Relaxed crystal structures

CaMgCu2P2 (P-3m1), relaxed in r2SCAN:
{"group": "P-3m1", "cell": {"a": 3.964, "c": 7.356}, "sites": [["Ca", "1a", 0, 0, 0], ["Mg", "1b", 0, 0, 0.5], ["Cu", "2d", "1/3", "2/3", 0.7139], ["P", "2d", "1/3", "2/3", 0.2631]]}

CaCuP (F-43m), relaxed in r2SCAN:
{"group": "F-43m", "cell": {"a": 6.214}, "sites": [["Cu", "4a", 0, 0, 0], ["Ca", "4b", 0.5, 0.5, 0.5], ["P", "4c", 0.25, 0.25, 0.25]]}
